Relaxed structures from a DFT study of Al(CH3)3 adsorbed on Al/Ni-terminated NiAl(110)

They can include metastable forms and reference structures, such as a clean host or a free molecule. Learned potentials proposed many of the starting structures, and made any amorphous part.

A slab (Al33C3H9Ni32), relaxed in rev-vdW-DF2 with the first 32 atoms held:
77
Lattice="9.9787 0 0 -3.3262 9.408 0 0 0 22.5" pbc="T T F"
Ni 0 0 6
Al 2.495 0 6
Ni 4.989 0 6
Al 7.484 0 6
Al -0.832 2.352 6
Ni 1.663 2.352 6
Al 4.158 2.352 6
Ni 6.652 2.352 6
Ni -1.663 4.704 6
Al 0.832 4.704 6
Ni 3.326 4.704 6
Al 5.821 4.704 6
Al -2.495 7.056 6
Ni 0 7.056 6
Al 2.495 7.056 6
Ni 4.989 7.056 6
Al 0.832 1.176 8.037
Ni 3.326 1.176 8.037
Al 5.821 1.176 8.037
Ni 8.316 1.176 8.037
Ni 0 3.528 8.037
Al 2.495 3.528 8.037
Ni 4.989 3.528 8.037
Al 7.484 3.528 8.037
Al -0.832 5.88 8.037
Ni 1.663 5.88 8.037
Al 4.158 5.88 8.037
Ni 6.653 5.88 8.037
Ni -1.663 8.232 8.037
Al 0.832 8.232 8.037
Ni 3.326 8.232 8.037
Al 5.821 8.232 8.037
Ni 4.983 0.008 10.022
Al 7.481 0.002 10.05
Ni 1.672 2.341 10.025
Ni 6.656 2.348 10.031
Al 4.167 2.365 10.045
Al 9.145 2.35 10.043
Al 0.836 4.696 10.049
Ni 3.322 4.706 10.031
Ni 8.305 4.712 10.028
Al 2.498 7.055 10.043
Ni 5.006 7.052 10.031
Al 5.817 4.698 10.057
Al -2.47 7.086 10.103
Ni -0.01 7.056 10.062
Ni -3.317 9.395 10.06
Al -0.85 9.377 10.114
Ni 3.359 1.225 11.946
Ni 8.315 1.177 11.974
Ni -0.002 3.515 11.967
Ni 4.989 3.527 11.992
Ni 1.667 5.881 11.97
Ni 6.66 5.886 11.986
Ni 3.324 8.227 11.966
Al 0.82 1.2 12.109
Al -0.814 5.831 12.121
Al 0.867 8.234 12.105
Al 5.785 8.235 12.134
Al 5.829 1.174 12.173
Al 2.491 3.535 12.171
Al 7.478 3.524 12.158
Al 4.16 5.874 12.156
Ni -1.656 8.21 12.328
Al 7.331 6.877 14.241
H 2.344 0.267 14.318
C -1.183 8.596 14.361
H -0.256 8.107 14.7
H -0.563 5.331 14.897
H 5.225 8.429 14.892
H 4.947 6.715 15.246
C 5.716 7.505 15.241
H -1.896 8.544 15.219
C -1.57 5.564 15.282
H 7.867 4.608 15.365
H -1.444 5.967 16.303
H 6.02 7.675 16.29

A slab (Al33C3H9Ni32), relaxed in rev-vdW-DF2 with the first 32 atoms held:
77
Lattice="9.9787 0 0 -3.3262 9.408 0 0 0 22.5" pbc="T T F"
Ni 0 0 6
Al 2.495 0 6
Ni 4.989 0 6
Al 7.484 0 6
Al -0.832 2.352 6
Ni 1.663 2.352 6
Al 4.158 2.352 6
Ni 6.652 2.352 6
Ni -1.663 4.704 6
Al 0.832 4.704 6
Ni 3.326 4.704 6
Al 5.821 4.704 6
Al -2.495 7.056 6
Ni 0 7.056 6
Al 2.495 7.056 6
Ni 4.989 7.056 6
Al 0.832 1.176 8.037
Ni 3.326 1.176 8.037
Al 5.821 1.176 8.037
Ni 8.316 1.176 8.037
Ni 0 3.528 8.037
Al 2.495 3.528 8.037
Ni 4.989 3.528 8.037
Al 7.484 3.528 8.037
Al -0.832 5.88 8.037
Ni 1.663 5.88 8.037
Al 4.158 5.88 8.037
Ni 6.653 5.88 8.037
Ni -1.663 8.232 8.037
Al 0.832 8.232 8.037
Ni 3.326 8.232 8.037
Al 5.821 8.232 8.037
Al 2.491 0.005 10.038
Ni 4.992 0.005 10.027
Al 7.48 0.003 10.04
Ni 6.649 2.348 10.028
Ni 1.657 2.352 10.023
Ni -1.661 4.699 10.02
Ni 3.324 4.71 10.023
Al 5.815 4.706 10.038
Ni 0.007 7.056 10.019
Al 9.141 2.339 10.072
Al 4.147 2.36 10.056
Al 0.83 4.705 10.055
Al -2.486 7.05 10.059
Al 2.504 7.066 10.072
Ni 5.009 7.09 10.075
Ni 6.628 9.377 10.077
Ni 8.253 1.113 12.01
Ni 3.304 1.173 11.972
Ni -0.004 3.535 11.975
Ni 4.985 3.55 11.972
Ni 1.655 5.881 11.975
Ni 6.648 5.858 11.951
Ni -1.642 8.244 11.95
Ni 3.364 8.313 12.009
Al 0.819 1.19 12.126
Al 5.773 1.209 12.13
Al 7.484 3.526 12.135
Al 4.142 5.889 12.125
Al 0.834 8.232 12.136
Al 2.489 3.532 12.158
Al -0.836 5.883 12.156
Al 5.878 8.193 12.445
Al 4.29 9.309 14.33
C 6.071 8.05 14.638
H -2.84 8.32 14.598
H 5.99 6.955 14.721
H 8.986 2.099 14.939
H 2.742 7.236 14.945
H 7.245 2.333 15.193
H 1.905 8.777 15.228
C 8.065 1.6 15.271
C 2.884 8.272 15.285
H 5.743 8.442 15.624
H 8.178 1.351 16.343
H 3.177 8.246 16.351

A slab (Al33C3H9Ni32), relaxed in rev-vdW-DF2 with the first 32 atoms held:
77
Lattice="9.9787 0 0 -3.3262 9.408 0 0 0 22.5" pbc="T T F"
Ni 0 0 6
Al 2.495 0 6
Ni 4.989 0 6
Al 7.484 0 6
Al -0.832 2.352 6
Ni 1.663 2.352 6
Al 4.158 2.352 6
Ni 6.652 2.352 6
Ni -1.663 4.704 6
Al 0.832 4.704 6
Ni 3.326 4.704 6
Al 5.821 4.704 6
Al -2.495 7.056 6
Ni 0 7.056 6
Al 2.495 7.056 6
Ni 4.989 7.056 6
Al 0.832 1.176 8.037
Ni 3.326 1.176 8.037
Al 5.821 1.176 8.037
Ni 8.316 1.176 8.037
Ni 0 3.528 8.037
Al 2.495 3.528 8.037
Ni 4.989 3.528 8.037
Al 7.484 3.528 8.037
Al -0.832 5.88 8.037
Ni 1.663 5.88 8.037
Al 4.158 5.88 8.037
Ni 6.653 5.88 8.037
Ni -1.663 8.232 8.037
Al 0.832 8.232 8.037
Ni 3.326 8.232 8.037
Al 5.821 8.232 8.037
Ni 4.986 0.006 10.019
Ni 1.669 2.352 10.023
Ni 6.656 2.356 10.026
Al 0.835 4.699 10.038
Al 5.826 4.702 10.04
Ni 8.313 4.699 10.028
Ni -0.006 7.056 10.02
Ni -3.324 9.402 10.023
Al 4.163 9.407 10.037
Al -0.821 2.344 10.055
Al 4.164 2.364 10.072
Ni 3.353 4.734 10.075
Ni 4.968 7.023 10.077
Al 7.474 7.045 10.072
Al 2.486 7.062 10.059
Al -0.83 9.406 10.055
Ni 3.331 8.258 11.95
Ni 3.328 1.168 11.975
Ni 8.32 1.154 11.972
Ni 0.021 3.53 11.972
Ni 5.055 3.591 12.007
Ni 6.615 5.803 12.01
Ni 1.645 5.868 11.951
Ni -1.655 8.229 11.975
Al 5.82 1.18 12.136
Al 2.508 3.516 12.125
Al 7.53 3.494 12.13
Al -0.832 5.88 12.135
Al 5.838 8.225 12.127
Al 0.837 1.171 12.159
Al 0.836 8.229 12.155
Al 4.102 5.92 12.446
Al 5.658 4.756 14.33
C 3.908 6.059 14.637
H 3.771 7.15 14.561
H 2.919 5.592 14.764
H 4.142 2.662 14.95
H 7.345 6.723 14.937
H 5.861 2.329 15.245
H 8.094 5.131 15.182
C 5.085 3.111 15.293
C 7.148 5.692 15.267
H 4.427 5.94 15.612
H 6.883 5.722 16.34
H 4.966 3.39 16.357

A slab (Al33C3H9Ni32), relaxed in rev-vdW-DF2 with the first 32 atoms held:
77
Lattice="9.9787 0 0 -3.3262 9.408 0 0 0 22.5" pbc="T T F"
Ni 0 0 6
Al 2.495 0 6
Ni 4.989 0 6
Al 7.484 0 6
Al -0.832 2.352 6
Ni 1.663 2.352 6
Al 4.158 2.352 6
Ni 6.652 2.352 6
Ni -1.663 4.704 6
Al 0.832 4.704 6
Ni 3.326 4.704 6
Al 5.821 4.704 6
Al -2.495 7.056 6
Ni 0 7.056 6
Al 2.495 7.056 6
Ni 4.989 7.056 6
Al 0.832 1.176 8.037
Ni 3.326 1.176 8.037
Al 5.821 1.176 8.037
Ni 8.316 1.176 8.037
Ni 0 3.528 8.037
Al 2.495 3.528 8.037
Ni 4.989 3.528 8.037
Al 7.484 3.528 8.037
Al -0.832 5.88 8.037
Ni 1.663 5.88 8.037
Al 4.158 5.88 8.037
Ni 6.653 5.88 8.037
Ni -1.663 8.232 8.037
Al 0.832 8.232 8.037
Ni 3.326 8.232 8.037
Al 5.821 8.232 8.037
Al 2.491 0.005 10.038
Ni 4.991 0.005 10.025
Al 7.481 0.005 10.04
Ni 6.648 2.348 10.029
Ni 1.656 2.352 10.024
Ni 3.324 4.709 10.023
Al 5.814 4.707 10.039
Ni 8.316 4.699 10.02
Ni 0.006 7.055 10.019
Al 9.14 2.339 10.072
Al 4.146 2.36 10.055
Al 0.829 4.705 10.055
Al -2.487 7.05 10.059
Al 2.503 7.066 10.072
Ni 5.008 7.091 10.075
Ni 6.628 9.377 10.077
Ni 8.255 1.115 12.011
Ni 3.302 1.173 11.972
Ni -0.006 3.535 11.976
Ni 4.983 3.549 11.971
Ni 1.654 5.879 11.974
Ni 6.647 5.861 11.951
Ni -1.642 8.245 11.95
Ni 3.362 8.317 12.005
Al 0.818 1.19 12.128
Al 5.772 1.208 12.129
Al 7.483 3.529 12.135
Al 4.141 5.89 12.125
Al 0.835 8.233 12.136
Al 2.488 3.532 12.159
Al -0.837 5.884 12.155
Al 5.875 8.194 12.447
Al 4.246 9.263 14.328
H -2.837 8.25 14.544
C 6.061 8.055 14.64
H 5.917 6.976 14.798
H 8.844 2.112 14.935
H 2.792 7.126 14.952
H 7.092 2.278 15.168
H 1.892 8.63 15.238
C 7.939 1.579 15.26
C 2.891 8.167 15.292
H 5.81 8.547 15.604
H 8.05 1.343 16.336
H 3.19 8.155 16.357

A slab (Al33C3H9Ni32), relaxed in rev-vdW-DF2 with the first 32 atoms held:
77
Lattice="9.9787 0 0 -3.3262 9.408 0 0 0 22.5" pbc="T T F"
Ni 0 0 6
Al 2.495 0 6
Ni 4.989 0 6
Al 7.484 0 6
Al -0.832 2.352 6
Ni 1.663 2.352 6
Al 4.158 2.352 6
Ni 6.652 2.352 6
Ni -1.663 4.704 6
Al 0.832 4.704 6
Ni 3.326 4.704 6
Al 5.821 4.704 6
Al -2.495 7.056 6
Ni 0 7.056 6
Al 2.495 7.056 6
Ni 4.989 7.056 6
Al 0.832 1.176 8.037
Ni 3.326 1.176 8.037
Al 5.821 1.176 8.037
Ni 8.316 1.176 8.037
Ni 0 3.528 8.037
Al 2.495 3.528 8.037
Ni 4.989 3.528 8.037
Al 7.484 3.528 8.037
Al -0.832 5.88 8.037
Ni 1.663 5.88 8.037
Al 4.158 5.88 8.037
Ni 6.653 5.88 8.037
Ni -1.663 8.232 8.037
Al 0.832 8.232 8.037
Ni 3.326 8.232 8.037
Al 5.821 8.232 8.037
Ni 0.006 0 10.023
Ni 4.993 0.004 10.027
Al -0.828 2.347 10.038
Al 4.162 2.349 10.04
Ni 6.65 2.347 10.027
Ni 8.309 4.704 10.019
Ni -0.002 7.062 10.019
Al 2.5 7.054 10.038
Ni 4.991 7.051 10.023
Al 2.501 0.013 10.072
Ni 1.688 2.382 10.076
Al 0.823 4.71 10.059
Ni 3.306 4.67 10.076
Al 5.811 4.694 10.072
Al -2.493 7.055 10.055
Al 4.168 9.401 10.056
Ni 3.389 1.239 12.009
Ni 8.338 1.179 11.972
Ni 4.952 3.448 12.009
Ni -0.02 3.516 11.951
Ni 1.667 5.903 11.951
Ni 6.66 5.879 11.975
Ni -1.66 8.225 11.975
Ni 3.331 8.21 11.972
Al 5.868 1.143 12.13
Al 0.845 1.163 12.125
Al 7.482 3.528 12.136
Al 4.175 5.872 12.125
Al 0.831 8.234 12.135
Al -0.827 5.877 12.156
Al 5.827 8.228 12.158
Al 2.439 3.568 12.444
Al 4.018 2.444 14.33
H 1.195 3.369 14.645
C 2.242 3.71 14.637
H 2.253 4.811 14.666
H 2.607 0.274 14.945
H 5.604 4.49 14.946
H 4.343 0.011 15.204
H 6.42 2.935 15.211
C 3.536 0.758 15.277
C 5.449 3.454 15.28
H 2.634 3.404 15.631
H 3.426 1.015 16.348
H 5.167 3.476 16.349
